Relaxed structures from a DFT study of atomic Mo adsorbed on Si-terminated Mo5Si3(110)

They can include metastable forms and reference structures, such as a clean host or a free molecule. Learned potentials proposed many of the starting structures, and made any amorphous part.

A slab (Mo31Si24), relaxed in rev-vdW-DF2 with the first 21 atoms held:
55
Lattice="10.0396 0 0 -0.743 10.012 0 0 0 20" pbc="T T F"
Si 9.141 0.834 6
Si 7.344 2.503 6
Si 5.547 4.172 6
Si 3.75 5.84 6
Si 1.953 7.509 6
Si 0.156 9.178 6
Mo 6.842 0.161 7.01
Mo 1.4 1.508 7.01
Mo 3.248 3.498 7.01
Mo 7.846 4.845 7.01
Mo -0.346 6.835 7.01
Mo 4.251 8.183 7.01
Si 4.121 0.834 7.129
Si 0.527 4.172 7.129
Si 6.973 7.509 7.129
Mo 8.93 2.409 8.058
Mo 5.758 2.597 8.058
Mo 5.335 5.746 8.058
Mo 2.164 5.935 8.058
Mo 1.741 9.083 8.058
Mo 8.61 9.272 8.058
Mo 4.998 0.015 9.43
Si 0.774 0.828 9.377
Si 7.453 0.82 9.372
Mo 3.236 1.647 9.429
Mo 1.413 3.35 9.43
Si 3.86 4.184 9.399
Si 7.213 4.171 9.377
Mo -0.361 4.997 9.429
Mo 7.846 6.688 9.429
Si 0.291 7.499 9.398
Si 3.623 7.51 9.371
Mo 6.088 8.324 9.43
Mo 8.898 2.378 10.714
Mo 5.725 2.589 10.72
Mo 2.174 5.949 10.732
Mo 8.6 9.241 10.721
Mo 5.368 5.757 10.756
Mo 1.745 9.118 10.758
Mo 6.848 0.172 11.747
Mo 1.423 1.519 11.737
Si 0.449 4.094 11.747
Mo 7.847 4.87 11.738
Mo 4.271 8.208 11.711
Si 4.13 0.835 11.848
Mo 3.216 3.464 11.77
Mo -0.381 6.806 11.765
Si 6.968 7.522 11.851
Si 9.142 0.828 12.761
Si 7.333 2.506 12.762
Si 5.535 4.137 12.772
Si 3.83 5.9 12.84
Si 2.001 7.6 12.843
Si 0.119 9.169 12.771
Mo 1.571 5.303 13.431

A slab (Mo31Si24), relaxed in rev-vdW-DF2 with the first 21 atoms held:
55
Lattice="10.0396 0 0 -0.743 10.012 0 0 0 20" pbc="T T F"
Si 9.141 0.834 6
Si 7.344 2.503 6
Si 5.547 4.172 6
Si 3.75 5.84 6
Si 1.953 7.509 6
Si 0.156 9.178 6
Mo 6.842 0.161 7.01
Mo 1.4 1.508 7.01
Mo 3.248 3.498 7.01
Mo 7.846 4.845 7.01
Mo -0.346 6.835 7.01
Mo 4.251 8.183 7.01
Si 4.121 0.834 7.129
Si 0.527 4.172 7.129
Si 6.973 7.509 7.129
Mo 8.93 2.409 8.058
Mo 5.758 2.597 8.058
Mo 5.335 5.746 8.058
Mo 2.164 5.935 8.058
Mo 1.741 9.083 8.058
Mo 8.61 9.272 8.058
Mo 5.01 0.011 9.43
Si 0.768 0.833 9.377
Si 7.457 0.844 9.398
Mo 3.235 1.659 9.431
Mo 1.402 3.35 9.429
Si 3.884 4.161 9.398
Si 7.218 4.17 9.372
Mo -0.356 4.986 9.43
Mo 7.85 6.688 9.43
Si 0.266 7.494 9.371
Si 3.625 7.503 9.377
Mo 6.089 8.321 9.429
Mo 5.765 2.604 10.733
Mo 2.156 5.904 10.721
Mo 1.713 9.053 10.714
Mo 8.579 9.262 10.722
Mo 8.961 2.417 10.757
Mo 5.341 5.778 10.755
Si 4.048 0.751 11.75
Mo 1.407 1.534 11.737
Mo 7.869 4.869 11.71
Mo -0.337 6.845 11.745
Mo 4.276 8.189 11.737
Mo 6.817 0.123 11.766
Mo 3.215 3.469 11.769
Si 0.525 4.183 11.848
Si 6.984 7.507 11.849
Si 9.133 0.8 12.773
Si 7.426 2.559 12.841
Si 5.6 4.262 12.839
Si 3.715 5.83 12.773
Si 1.956 7.504 12.762
Si 0.15 9.181 12.761
Mo 5.166 1.969 13.432

A slab (Mo31Si24), relaxed in rev-vdW-DF2 with the first 21 atoms held:
55
Lattice="10.0396 0 0 -0.743 10.012 0 0 0 20" pbc="T T F"
Si 9.141 0.834 6
Si 7.344 2.503 6
Si 5.547 4.172 6
Si 3.75 5.84 6
Si 1.953 7.509 6
Si 0.156 9.178 6
Mo 6.842 0.161 7.01
Mo 1.4 1.508 7.01
Mo 3.248 3.498 7.01
Mo 7.846 4.845 7.01
Mo -0.346 6.835 7.01
Mo 4.251 8.183 7.01
Si 4.121 0.834 7.129
Si 0.527 4.172 7.129
Si 6.973 7.509 7.129
Mo 8.93 2.409 8.058
Mo 5.758 2.597 8.058
Mo 5.335 5.746 8.058
Mo 2.164 5.935 8.058
Mo 1.741 9.083 8.058
Mo 8.61 9.272 8.058
Mo 5.006 0.012 9.424
Si 0.786 0.822 9.376
Si 7.463 0.829 9.378
Mo 3.241 1.652 9.425
Si 3.887 4.161 9.376
Si 7.23 4.177 9.383
Si 0.275 7.499 9.383
Si 3.631 7.514 9.378
Mo 6.097 8.322 9.434
Mo 1.414 3.348 9.451
Mo -0.343 4.98 9.49
Mo 7.864 6.682 9.476
Mo 8.938 2.42 10.699
Mo 5.755 2.589 10.716
Mo 5.337 5.759 10.737
Mo 2.153 5.925 10.698
Mo 1.749 9.087 10.716
Mo 8.597 9.269 10.738
Mo 6.829 0.141 11.733
Mo 1.422 1.516 11.73
Mo 3.242 3.475 11.73
Mo 4.269 8.197 11.733
Si 4.129 0.827 11.828
Mo 7.797 4.782 11.847
Mo -0.287 6.889 11.847
Si 6.96 7.52 11.839
Si 0.57 4.131 11.964
Si 9.153 0.864 12.729
Si 3.721 5.827 12.729
Si 7.35 2.454 12.778
Si 5.491 4.15 12.782
Si 2.002 7.507 12.778
Si 0.173 9.235 12.782
Mo 9.217 5.425 13.603
